Relaxed surfaces of Zn2Sn2AsP3 (C2)

Miller indices refer to the conventional cell with roughly a = 12.9 Å, b = 5.7 Å, c = 5.7 Å, beta = 116.5°. A slab's termination, or an adsorbate's site, needn't be the most stable one. Unless it was free, the lattice is the bulk crystal's, which may come from another functional.

A (100) slab (6 As, 18 P, 12 Sn and 12 Zn atoms), relaxed in r2SCAN with the first 28 atoms held:
48
Lattice="5.709 0 0 0 11.3904 0 0 0 31.4296" pbc="T T F"
Zn 4.336 2.841 11.378
Sn 1.407 5.62 11.42
Zn 4.336 8.536 11.378
Sn 1.407 11.315 11.42
As 2.852 1.537 12.857
P 5.707 4.096 12.857
As 2.852 7.232 12.857
P 5.707 9.791 12.857
Zn 1.368 2.841 14.335
Sn 4.298 5.62 14.293
Zn 1.368 8.536 14.335
Sn 4.298 11.315 14.293
P 0.107 1.371 15.716
P 2.741 4.218 15.714
P 0.107 7.066 15.716
P 2.741 9.913 15.714
Sn 4.259 2.773 17.136
Zn 1.48 5.688 17.095
Sn 4.259 8.468 17.136
Zn 1.48 11.384 17.095
P 2.85 1.248 18.573
As 5.705 4.385 18.573
P 2.85 6.943 18.573
As 5.705 10.08 18.573
Sn 1.442 2.773 20.01
Sn 1.442 8.468 20.01
Zn 4.221 5.688 20.051
Zn 4.221 11.384 20.051
As 5.053 9.355 7.025
P 3.453 7.591 7.119
Sn 1.454 8.495 8.453
Sn 2.096 2.177 8.629
Zn 3.979 6.114 8.839
Zn 4.602 10.954 8.816
P 5.663 1.39 9.91
P 2.939 4.257 9.906
P 0.005 7.099 10.029
P 2.886 9.926 10.019
P 2.843 4.251 21.4
P 5.671 7.079 21.411
P 5.618 1.41 21.523
P 2.893 9.934 21.52
Zn 4.578 3.267 22.591
Zn 3.954 8.105 22.613
Sn 0.751 10.721 22.801
Sn 1.392 5.645 22.977
P 5.1 4.745 24.312
As 3.5 6.508 24.405

A (100) slab (6 As, 18 P, 12 Sn and 12 Zn atoms), relaxed in r2SCAN:
48
Lattice="5.6952 0 0 0 11.4179 0 0 0 31.4315" pbc="T T F"
P 0.807 9.175 7.131
P 4.949 10.797 7.121
Sn 2.897 9.971 8.478
Sn 3.619 4.907 8.568
Zn 5.381 0.951 8.787
Zn 0.32 7.639 8.804
As 1.372 5.669 9.843
P 4.388 2.817 9.859
P 4.277 8.529 10.074
As 1.434 11.404 10.112
Zn 0.007 4.193 11.36
Sn 2.926 1.534 11.478
Sn 2.822 7.11 11.499
Zn 5.646 9.927 11.466
P 4.31 5.547 12.822
P 1.436 3.018 12.864
P 1.389 8.658 12.884
P 4.303 11.331 12.86
Zn 2.839 4.348 14.248
Zn 2.812 10.042 14.213
Sn 0.057 1.417 14.277
Sn 0.009 7.088 14.295
As 4.13 2.848 15.716
P 1.572 5.703 15.723
As 4.089 8.557 15.716
P 1.572 11.411 15.708
Sn 0.009 10.027 17.137
Zn 2.839 1.349 17.184
Sn 0.057 4.28 17.155
Zn 2.812 7.073 17.218
P 1.389 8.457 18.548
P 4.31 0.15 18.61
P 1.436 2.679 18.568
P 4.303 5.784 18.572
Sn 2.822 10.005 19.933
Sn 2.926 4.163 19.953
Zn 5.646 7.188 19.965
Zn 0.007 1.504 20.071
As 1.434 5.711 21.319
P 4.277 8.586 21.358
As 1.372 0.028 21.588
P 4.388 2.88 21.572
Zn 5.381 4.746 22.644
Zn 0.32 9.476 22.628
Sn 3.619 0.79 22.863
Sn 2.897 7.144 22.953
P 4.949 6.318 24.311
P 0.807 7.94 24.301

A (100) slab (3 As, 9 P, 6 Sn and 6 Zn atoms), relaxed in r2SCAN with the first 12 atoms held:
24
Lattice="5.6952 0 0 0 5.709 0 0 0 29.9929" pbc="T T F"
Sn 0.075 1.407 11.42
Zn 2.854 4.336 11.378
As 4.158 2.852 12.857
P 1.599 5.707 12.857
Zn 2.854 1.368 14.335
Sn 0.075 4.298 14.293
P 4.325 0.107 15.716
P 1.477 2.741 15.714
Zn 0.007 1.48 17.095
Sn 2.923 4.259 17.136
P 4.447 2.85 18.573
As 1.311 5.705 18.573
As 0.713 0.554 7.199
P 5 2.317 7.307
Sn 2.9 1.428 8.518
Zn 5.689 4.2 8.651
P 1.542 3.006 10.018
P 4.266 5.55 10.008
Sn 2.929 1.473 20.012
Zn 5.67 4.203 20.055
P 1.33 2.797 21.463
P 4.377 5.666 21.462
Zn 2.453 4.649 22.173
Sn 0.559 0.857 23.005

A (110) slab (3 As, 9 P, 6 Sn and 6 Zn atoms), relaxed in r2SCAN with the first 10 atoms held:
24
Lattice="5.709 0 0 -2.8565 6.3865 0 0 0 29.0653" pbc="T T F"
Zn 1.368 5.167 11.73
As 2.852 3.263 12.238
Sn 1.407 1.258 13.04
P 0.107 5.748 13.662
Sn -1.411 3.83 14.321
P -0.002 1.864 15.045
Zn 1.48 6.368 15.509
P 2.741 4.476 16.21
Zn 1.368 2.628 16.828
As 2.852 0.723 17.335
As 4.926 0.352 7.489
Sn 1.346 4.022 7.705
P 3.279 1.659 8.551
Sn 1.389 0.048 9.223
P -0.011 4.414 9.896
Zn 4.406 2.52 10.433
P -0.102 0.637 11.203
Sn -1.45 5.099 18.098
P 0.095 3.199 18.804
Sn 4.229 1.319 19.457
P 2.779 5.664 20.144
Zn 1.764 3.527 20.39
Zn 1.507 0.494 21.165
P 3.05 2.015 21.601

A (11-1) slab (3 As, 9 P, 6 Sn and 6 Zn atoms), relaxed in r2SCAN with the first 8 atoms held:
24
Lattice="6.9962 0 0 -2.3473 6.589 0 0 0 24.5555" pbc="T T F"
As 2.852 4.044 11.172
Sn 5.271 0.05 11.292
Zn 0.507 3.285 11.297
P 0.645 0.916 11.376
P -0.538 4.2 13.228
Zn -0.544 6.584 13.233
Sn 4.091 3.309 13.335
P 4.045 0.777 13.383
As 0.649 0.705 7.018
P 3.085 4.133 7.028
Sn 0.958 3.191 7.686
Zn 3.14 6.328 7.738
Zn 4.047 3.317 9.076
P 4.128 0.927 9.209
Sn 1.767 0.006 9.278
P -0.688 4.065 9.35
As 0.462 0.731 15.213
Sn 0.605 3.321 15.335
Zn 5.09 0.008 15.424
P 2.964 4.214 15.415
Zn 4.374 3.044 16.879
Sn -0.211 6.445 16.964
P 4.288 0.814 17.54
P -0.526 4.014 17.476

A (001) slab (6 As, 18 P, 12 Sn and 12 Zn atoms), relaxed in r2SCAN with the first 22 atoms held:
48
Lattice="6.9962 0 0 2.3601 10.4042 0 0 0 29.6007" pbc="T T F"
Zn 0.52 0.224 11.58
Zn 5.198 5.426 11.58
As 7.543 5.044 12.247
As 5.224 10.246 12.247
Zn 4.147 1.841 12.914
Zn 1.829 7.043 12.914
P 6.389 1.23 13.425
P 4.071 6.432 13.425
Sn 7.615 3.311 14.183
Sn 5.297 8.513 14.183
P 2.988 2.698 14.8
P 7.666 7.9 14.8
Sn 4.117 4.87 15.418
Sn 8.795 10.072 15.418
P 6.484 4.39 16.176
P 4.166 9.592 16.176
Zn 2.851 1.263 16.687
Zn 7.529 6.465 16.687
As 5.195 0.88 17.354
As 2.877 6.082 17.354
Zn 6.478 2.879 18.021
Zn 4.16 8.081 18.021
As 8.733 9.332 7.139
Zn 0.977 0.377 8.122
P 4.583 0.14 8.158
P 1.774 5.259 8.216
Zn 6.5 5.489 8.546
Sn 5.454 2.676 8.841
Sn 2.659 7.521 9
P 5.137 6.986 9.642
P 0.675 1.801 9.842
Sn 1.961 3.902 10.346
Sn 6.497 9.118 10.262
P 4.273 3.308 11.06
P 8.792 8.55 11.123
P 6.343 7.343 18.473
P 1.759 2.284 18.564
Sn 7.471 9.439 19.168
Sn 2.967 4.373 19.368
P 2.887 9.045 19.77
P 5.401 3.792 20.041
Sn 1.302 0.877 20.663
Sn 6.664 6.109 20.673
Zn 5.566 1.682 21.204
P 6.125 10.224 21.244
Zn 3.394 7.405 21.322
P 2.028 5.46 21.453
As 5.635 8.06 22.314

A (20-1) slab (3 As, 9 P, 6 Sn and 6 Zn atoms), relaxed in r2SCAN with the first 10 atoms held:
24
Lattice="5.6952 0 0 2.8476 6.3887 0 0 0 28.9922" pbc="T T F"
P 4.325 5.056 11.636
Zn 5.702 3.209 12.248
P 4.447 1.274 12.815
Zn 2.854 5.729 13.381
P 7.172 3.882 13.994
Sn 2.923 1.931 14.716
As 1.311 0 15.369
Sn 5.77 4.458 16.021
P 4.325 2.507 16.744
Zn 5.702 0.66 17.357
P 4.106 3.81 7.362
Zn 5.689 5.277 7.828
Zn 5.344 2.229 8.514
P 4.388 0.101 8.904
Sn 3.007 4.485 9.56
As 1.332 2.584 10.208
Sn 2.903 0.626 10.96
P 7.28 5.093 17.858
Zn 2.884 3.253 18.563
P 1.588 1.332 19.032
Sn 5.694 5.656 19.79
Sn 5.467 1.765 20.75
As 3.675 4.202 20.77
P 7.702 5.783 21.421

A (210) slab (6 As, 18 P, 12 Sn and 12 Zn atoms), relaxed in r2SCAN with the first 16 atoms held:
48
Lattice="5.709 0 0 -0.004 16.1387 0 0 0 24.5711" pbc="T T F"
Zn 4.336 0.988 11.225
As 5.705 11.194 11.175
Sn 4.298 5.015 11.313
P 0.107 7.043 11.293
Sn 4.259 9.039 11.303
Zn 4.221 13.161 11.294
P 5.594 15.111 11.292
P 5.707 2.921 11.379
As 2.852 1.115 13.192
Zn 1.48 7.047 13.242
Zn 1.368 3.082 13.312
P 2.741 5.031 13.309
Sn 1.442 11.074 13.331
P 2.96 13.102 13.31
Sn 1.403 15.098 13.32
P 2.85 8.981 13.396
P 0.22 6.955 7.05
As 0.112 15.189 6.98
P 0.103 2.978 7.061
P 0.165 11.014 7.099
Zn 4.785 4.983 7.617
Zn 4.61 1.111 7.683
Sn 4.662 8.895 7.688
Sn 4.613 13.048 7.726
As 2.855 5.148 9.129
Sn 1.357 3 9.195
Zn 1.309 7.071 9.204
Zn 1.47 11.036 9.17
P 2.943 1.01 9.292
P 2.72 9.027 9.272
Sn 1.427 15.151 9.268
P 2.782 12.997 9.385
As 5.629 7.166 15.184
P 0.098 2.982 15.319
P 5.58 11.126 15.329
Sn 4.242 0.976 15.441
Sn 4.255 4.943 15.353
Zn 4.222 9.177 15.361
Zn 4.243 13.139 15.365
P 5.694 15.024 15.425
Zn 1.808 2.949 16.906
Sn 1.803 7.057 16.895
Zn 1.812 15.216 16.906
Sn 1.789 11.211 16.951
P 2.93 1.023 17.536
P 2.95 4.955 17.528
P 3.052 9.109 17.497
As 3.082 13.242 17.615

A (30-1) slab (6 As, 18 P, 12 Sn and 12 Zn atoms), relaxed in r2SCAN:
48
Lattice="5.6952 0 0 0 16.1553 0 0 0 24.535" pbc="T T F"
P 4.243 1.888 7.005
As 4.164 6.046 6.967
P 4.319 14.177 6.976
P 4.275 10.132 7.062
Zn 5.352 12.198 7.561
Zn 5.437 16.112 7.637
Sn 5.414 3.881 7.669
Sn 5.527 8.096 7.697
Zn 2.967 2.002 9.038
P 1.561 0.088 9.137
Sn 3.056 14.187 9.097
P 1.673 4.02 9.242
Zn 2.953 6.02 9.224
Sn 2.979 10.133 9.248
As 1.398 12.168 9.248
P 1.62 7.982 9.399
P 4.423 6.119 11.126
As 4.239 2.017 11.212
Sn 0.175 4.041 11.309
Zn 0.073 8.089 11.255
P 4.526 10.111 11.254
P 4.379 14.068 11.3
Sn 0.168 16.118 11.257
Zn 0.095 12.142 11.352
Sn 3.023 6.075 13.226
P 1.531 12.203 13.235
Zn 2.943 14.129 13.183
P 1.679 0.005 13.281
Zn 2.921 2.027 13.28
As 1.392 8.099 13.323
Sn 3.016 10.153 13.278
P 1.576 3.996 13.409
P 4.468 2.134 15.136
Zn 0.105 4.096 15.311
P 4.521 6.095 15.293
As 4.246 14.103 15.287
Sn 0.131 16.138 15.287
P 4.409 10.027 15.398
Sn 0.208 12.084 15.438
Zn 0.119 8.114 15.497
Sn 2.679 2.02 16.838
Sn 2.567 6.235 16.866
Zn 2.59 10.159 16.898
Zn 2.504 14.073 16.974
P 1.396 8.227 17.53
P 1.427 16.139 17.473
As 1.317 4.07 17.568
P 1.471 12.094 17.559

A (201) slab (8 As, 24 P, 16 Sn and 16 Zn atoms), relaxed in r2SCAN:
64
Lattice="5.6952 0 0 0 20.5957 0 0 0 26.9566" pbc="T T F"
P 3.675 2.935 7.518
P 1.605 8.796 7.719
P 4.285 19.061 7.81
Sn 0.722 11.243 8.037
Sn 3.098 0.637 8.193
As 1.864 4.261 8.261
As 4.355 15.078 8.331
Zn 3.17 17.169 8.745
Zn 0.119 7.537 8.795
Zn 5.627 2.83 9.099
P 4.283 11.206 9.444
Zn 3.114 13.308 9.377
P 1.202 0.908 9.753
Sn 2.928 9.106 9.858
Sn 5.659 19.339 9.928
P 4.336 7.054 10.417
P 1.494 17.397 10.353
Sn 2.819 4.961 10.606
Sn 5.622 15.423 10.557
P 1.404 13.385 10.99
P 4.354 3.048 11.118
Zn 5.649 11.551 11.412
Zn 2.792 1.271 11.572
As 1.272 9.486 11.834
As 4.05 19.77 11.938
Zn 5.693 7.436 12.362
Zn 2.736 17.723 12.362
P 1.471 5.605 12.689
P 4.253 15.918 12.672
Sn 2.84 13.863 13.04
Sn 0.044 3.558 13.136
P 4.389 11.871 13.39
P 1.541 1.574 13.567
Sn 2.891 9.887 13.82
Sn 5.687 20.178 13.916
P 4.319 7.84 14.268
P 1.405 18.122 14.284
Zn 2.846 6.009 14.594
Zn 5.583 16.317 14.594
As 1.203 14.271 15.018
As 4.12 3.959 15.122
Zn 5.64 12.174 15.385
Zn 2.802 1.894 15.544
P 1.506 10.397 15.839
P 4.252 0.06 15.967
Sn 5.667 8.484 16.35
Sn 2.775 18.618 16.4
P 1.489 6.391 16.539
P 4.341 16.644 16.603
Sn 2.812 14.702 17.028
Sn 0.081 4.338 17.098
P 4.049 12.536 17.203
P 1.436 2.239 17.513
Zn 0.267 0.137 17.579
Zn 2.779 10.615 17.857
Zn 2.967 5.908 18.162
Zn 0.323 16.872 18.212
As 1.508 18.962 18.626
As 4.711 9.184 18.695
Sn 0.25 12.807 18.764
Sn 3.57 2.202 18.92
P 1.438 14.98 19.146
P 4.453 4.649 19.238
P 0.828 10.51 19.439

A (101) slab (6 As, 18 P, 12 Sn and 12 Zn atoms), relaxed in r2SCAN:
48
Lattice="5.6952 0 0 0 16.1609 0 0 0 24.5341" pbc="T T F"
As 1.482 4.047 6.868
P 1.586 0.111 6.997
P 1.595 12.12 7.043
P 1.494 8.04 7.077
Zn 0.343 2.022 7.599
Sn 0.415 14.264 7.63
Zn 0.339 6.022 7.657
Sn 0.318 10.121 7.737
Zn 2.726 0.096 9.119
P 4.232 1.938 9.117
Sn 2.777 4.028 9.082
Sn 2.853 8.015 9.224
Zn 2.764 12.067 9.187
As 4.073 14.153 9.223
P 4.356 6.014 9.274
P 4.18 10.18 9.401
P 1.506 0.001 11.202
Sn 5.665 2.031 11.212
P 1.371 12.047 11.152
P 1.418 4.104 11.27
Zn 5.603 5.946 11.305
As 1.23 8.056 11.267
Zn 5.631 10.15 11.346
Sn 5.667 14.158 11.313
Zn 2.755 4.13 13.229
Sn 2.82 12.079 13.221
Zn 2.784 16.087 13.188
As 4.078 2.021 13.267
P 4.265 5.973 13.264
Sn 2.818 8.045 13.323
P 4.353 10.075 13.333
P 4.219 14.19 13.382
P 1.332 16.057 15.133
Sn 0.006 2.062 15.31
P 1.508 4.063 15.26
As 1.225 12.084 15.311
Zn 5.612 14.17 15.347
P 1.385 8.138 15.418
Zn 5.573 9.981 15.415
Sn 5.624 6.048 15.452
Sn 3.165 16.117 16.797
Zn 3.187 4.054 16.877
Zn 3.191 8.054 16.935
Sn 3.263 11.973 16.905
P 4.341 2.036 17.457
P 4.433 9.965 17.537
P 4.442 14.117 17.491
As 4.329 6.03 17.667

A (010) slab (4 As, 12 P, 8 Sn and 8 Zn atoms), relaxed in r2SCAN with the first 12 atoms held:
32
Lattice="5.709 0 0 -0.004 11.4331 0 0 0 25.6704" pbc="T T F"
As 2.852 5.717 11.291
P 5.598 2.857 11.458
P 0.107 8.576 11.458
P 2.854 0 11.58
Zn 4.225 1.478 12.835
Zn 1.48 9.955 12.835
Sn 1.407 4.28 12.903
Sn 4.298 7.153 12.903
As 0 0 14.139
P 2.964 2.859 14.305
P 2.741 8.574 14.305
P -0.002 5.717 14.428
Sn 1.541 4.51 6.864
Sn 3.618 6.515 7.784
Zn 4.258 1.463 8.113
As 0.164 11.251 8.325
P 2.655 8.662 8.513
P 2.798 3.035 8.674
P 0.081 5.693 8.699
Zn 4.4 4.249 10.019
Zn 1.34 7.258 9.971
Sn 4.25 9.946 10.009
Sn 1.4 1.4 10.057
Zn 1.194 7.36 15.75
Sn 1.5 1.454 15.782
Zn 4.216 4.296 15.758
Sn 4.264 9.99 15.781
As 2.072 5.119 16.788
P 0.528 3.582 16.931
P 5.494 8.416 17.304
P 2.967 0.105 17.356
Zn 1.362 9.964 17.512

A (310) slab (4 As, 12 P, 8 Sn and 8 Zn atoms), relaxed in r2SCAN with the first 12 atoms held:
32
Lattice="5.709 0 0 -2.8565 10.279 0 0 0 26.6029" pbc="T T F"
Sn -1.45 7.864 11.087
As -0.004 10.002 11.384
Zn 1.368 1.629 11.888
P 2.741 3.541 12.268
Zn 1.48 5.531 12.598
P 2.85 7.396 13.128
Sn 1.442 9.462 13.475
P 0.107 1.175 13.853
Sn 4.259 3.13 14.254
As -0.004 5.269 14.551
Zn -1.488 7.175 15.055
P -0.115 9.086 15.435
P 3.021 0.285 7.341
Sn -0.718 8.19 7.585
As 2.982 4.378 7.997
Sn 1.743 2.126 8.325
Zn 1.691 6.187 8.994
P 2.818 8.258 9.01
Zn 1.45 10.189 9.38
P -0.07 1.803 9.981
Sn 4.268 3.924 10.271
P 0.098 5.892 10.669
Zn 1.371 0.656 15.891
P 2.772 2.637 16.278
Sn 1.356 4.755 16.717
P 2.817 6.747 16.94
Sn 1.363 8.787 17.494
Zn 4.31 3.327 17.806
As 0.589 0.04 18.175
Zn -1.115 6.597 18.449
P 0.077 4.599 18.871
P -0.678 8.814 19.073

A (40-1) slab (8 As, 24 P, 16 Sn and 16 Zn atoms), relaxed in r2SCAN with the first 22 atoms held:
64
Lattice="5.6952 0 0 0 20.589 0 0 0 26.9607" pbc="T T F"
Zn 2.854 1.212 11.427
Zn 0.007 11.507 11.427
P 1.599 3.173 11.895
P 4.447 13.467 11.895
Zn 2.854 5.133 12.364
Zn 0.007 15.428 12.364
P 1.477 7.041 12.748
P 4.325 17.335 12.748
Sn 2.923 9.093 13.088
Sn 0.075 19.388 13.088
As 4.158 0.799 13.48
As 1.311 11.093 13.48
Sn 0.075 2.799 13.872
Sn 2.923 13.094 13.872
P 4.325 4.851 14.213
P 1.477 15.146 14.213
Zn 0.007 6.759 14.597
Zn 2.854 17.053 14.597
P 4.447 8.719 15.065
P 1.599 19.014 15.065
Zn 2.854 0.385 15.534
Zn 0.007 10.68 15.534
Sn 0.563 12.852 7.284
As 2.278 19.672 7.442
P 1.471 3.766 7.763
P 4.143 14.283 7.763
Sn 2.742 1.588 8.077
P 1.374 7.878 8.482
Zn 5.04 16.297 8.498
Zn 2.451 5.801 8.64
P 4.109 18.554 8.604
Zn 0.197 20.02 9.18
Zn 2.542 9.63 9.467
P 1.417 11.768 9.512
P 4.575 1.388 9.702
Sn 0.107 3.564 9.894
Sn 2.898 13.806 9.9
As 1.216 15.897 10.213
As 4.194 5.543 10.306
Sn 0.132 7.562 10.613
Sn 2.887 17.858 10.738
P 4.325 9.592 11.024
P 1.489 19.887 11.111
P 4.337 12.594 15.85
P 1.478 2.3 15.937
Sn 0.04 14.623 16.223
Sn 2.979 4.33 16.347
As 1.347 6.349 16.654
As 4.064 16.584 16.748
Sn 2.955 8.328 17.067
Sn 0.051 18.675 17.06
P 1.728 10.504 17.259
P 4.264 0.124 17.448
Zn 5.389 2.262 17.494
Zn 3.044 12.461 17.781
Zn 5.299 6.092 18.32
P 1.261 13.927 18.357
P 4.222 4.014 18.479
Zn 2.193 16.184 18.463
Sn 5.59 10.304 18.884
P 4.319 8.126 19.198
P 1.296 18.198 19.198
As 5.126 12.81 19.519
Sn 3.411 19.629 19.676

A (31-1) slab (4 As, 12 P, 8 Sn and 8 Zn atoms), relaxed in r2SCAN with the first 16 atoms held:
32
Lattice="6.9946 0 0 -0.0096 8.064 0 0 0 25.1197" pbc="T T F"
As 2.852 4.951 10.435
P 6.369 7.163 10.469
P 2.974 1.123 10.602
P 6.465 2.975 10.595
Zn 5.252 1.042 11.268
Zn 1.718 2.979 11.389
Sn 5.272 5.069 11.375
Sn 1.745 7.112 11.361
As 5.18 0.912 13.73
P 1.703 3.124 13.764
P 5.293 5.148 13.897
P 1.789 7 13.89
Zn 0.576 5.067 14.563
Sn 0.606 1.03 14.67
Sn 4.073 3.073 14.656
Zn 4.037 7.004 14.684
P 3.829 2.36 6.962
P 0.199 4.641 6.978
As 0.209 0.388 7.218
Zn 2.422 4.205 7.394
Sn 6.129 2.662 8.018
Sn 2.654 0.478 8.163
Zn 6.168 6.326 8.213
P 3.642 6.028 8.323
As 0.665 5.022 17.068
P 4.027 6.981 17.071
P 0.642 1.057 17.208
P 4.083 2.986 17.186
Zn 2.985 0.943 17.374
Zn 6.394 3.024 17.39
Sn 6.353 7.058 18.054
Sn 2.967 5.015 18.455

A (31-1) slab (4 As, 12 P, 8 Sn and 8 Zn atoms), relaxed in r2SCAN with the first 16 atoms held:
32
Lattice="6.9946 0 0 -0.0096 8.064 0 0 0 25.1197" pbc="T T F"
As 2.852 4.951 10.435
P 6.369 7.163 10.469
P 2.974 1.123 10.602
P 6.465 2.975 10.595
Zn 5.252 1.042 11.268
Zn 1.718 2.979 11.389
Sn 5.272 5.069 11.375
Sn 1.745 7.112 11.361
As 5.18 0.912 13.73
P 1.703 3.124 13.764
P 5.293 5.148 13.897
P 1.789 7 13.89
Zn 0.576 5.067 14.563
Sn 0.606 1.03 14.67
Sn 4.073 3.073 14.656
Zn 4.037 7.004 14.684
P 3.833 2.338 6.951
P 0.226 4.643 7.087
As 0.212 0.395 7.173
Zn 2.465 4.19 7.396
Sn 6.125 2.634 8.018
Sn 2.642 0.469 8.163
Zn 6.18 6.382 8.214
P 3.646 6.035 8.323
As 0.651 5.046 17.066
P 4.036 7 17.067
P 0.64 1.067 17.203
P 4.086 2.995 17.184
Zn 2.979 0.953 17.375
Zn 6.398 3.037 17.388
Sn 6.352 7.077 18.096
Sn 2.962 5.031 18.424

A (001) slab (6 As, 18 P, 12 Sn and 12 Zn atoms), relaxed in r2SCAN with the first 24 atoms held:
48
Lattice="6.9962 0 0 2.3601 10.4042 0 0 0 30.2674" pbc="T T F"
P 6.484 4.39 11.736
P 4.166 9.592 11.736
Zn 2.851 1.263 12.247
Zn 7.529 6.465 12.247
As 5.195 0.88 12.914
As 2.877 6.082 12.914
Zn 6.478 2.879 13.58
Zn 4.16 8.081 13.58
P 1.724 2.269 14.091
P 6.402 7.471 14.091
Sn 2.95 4.35 14.849
Sn 7.628 9.552 14.849
P 5.319 3.737 15.467
P 3.001 8.939 15.467
Sn 1.77 0.706 16.085
Sn 6.448 5.908 16.085
P 4.137 0.226 16.843
P 1.819 5.428 16.843
Zn 5.182 2.301 17.354
Zn 2.864 7.504 17.354
As 0.53 1.919 18.021
As 5.208 7.121 18.021
Zn 1.813 3.918 18.687
Zn 6.491 9.12 18.687
As 5.477 9.969 7.49
Zn 1.064 0.483 7.983
Zn 3.998 1.399 8.829
P 4.157 6.251 8.858
P 6.376 1.506 9.048
Zn 1.921 6.575 9.185
Sn 7.68 3.805 9.547
Sn 5.16 8.478 9.639
P 2.9 2.738 10.385
P 7.56 7.973 10.373
Sn 4.158 4.851 10.986
Sn 8.821 10.145 10.969
P 8.705 8.454 19.101
P 4.12 3.385 19.229
Sn 0.455 0.119 19.894
Sn 5.475 5.438 20.054
P 5.179 9.991 20.522
P 7.802 4.754 20.719
Sn 4.324 1.496 20.835
Sn 1.937 6.997 21.16
Zn 5.649 8.268 22.009
P 4.27 6.401 22.052
P 6.217 0.455 22.166
As 7.873 8.75 22.916

A (20-1) slab (6 As, 18 P, 12 Sn and 12 Zn atoms), relaxed in r2SCAN with the first 24 atoms held:
48
Lattice="6.9946 0 0 2.3574 10.4037 0 0 0 30.1712" pbc="T T F"
P 4.06 3.31 11.636
P 8.736 8.512 11.636
Zn 2.934 1.3 12.248
Zn 7.61 6.502 12.248
P 0.656 1.659 12.815
P 5.332 6.861 12.815
Zn 4.076 4.927 13.381
Zn 8.752 10.129 13.381
P 4.147 0.231 13.994
P 1.828 5.433 13.994
Sn 7.63 3.319 14.716
Sn 5.311 8.52 14.716
As 5.21 4.005 15.369
As 2.891 9.207 15.369
Sn 4.102 1.746 16.021
Sn 1.783 6.948 16.021
P 1.732 2.273 16.744
P 6.408 7.474 16.744
Zn 0.606 0.262 17.357
Zn 5.282 5.464 17.357
P 5.322 0.621 17.923
P 3.004 5.823 17.923
Zn 1.748 3.889 18.489
Zn 6.424 9.091 18.489
P 7.498 8.138 7.454
Zn 2.455 7.212 7.926
Zn 6.525 6.388 8.653
P 6.372 1.455 8.761
P 4.171 6.191 8.941
Zn 1.64 1.224 8.995
Sn 2.922 3.866 9.42
Sn 7.794 9.6 9.507
As 7.651 4.994 10.285
As 5.341 10.153 10.278
Sn 6.392 2.802 10.92
Sn 4.082 7.908 10.907
P 4.2 9.65 18.993
P 6.43 4.319 19.12
Sn 3.152 7.54 19.765
Sn 5.103 2.238 19.91
As 7.731 8.135 20.411
As 2.73 3.001 20.662
Sn 6.195 6.16 20.781
Sn 1.588 0.645 21.079
P 6.26 1.298 21.949
Zn 7.185 9.877 21.98
P 4.336 7.328 22.116
P 5.025 9.324 22.715
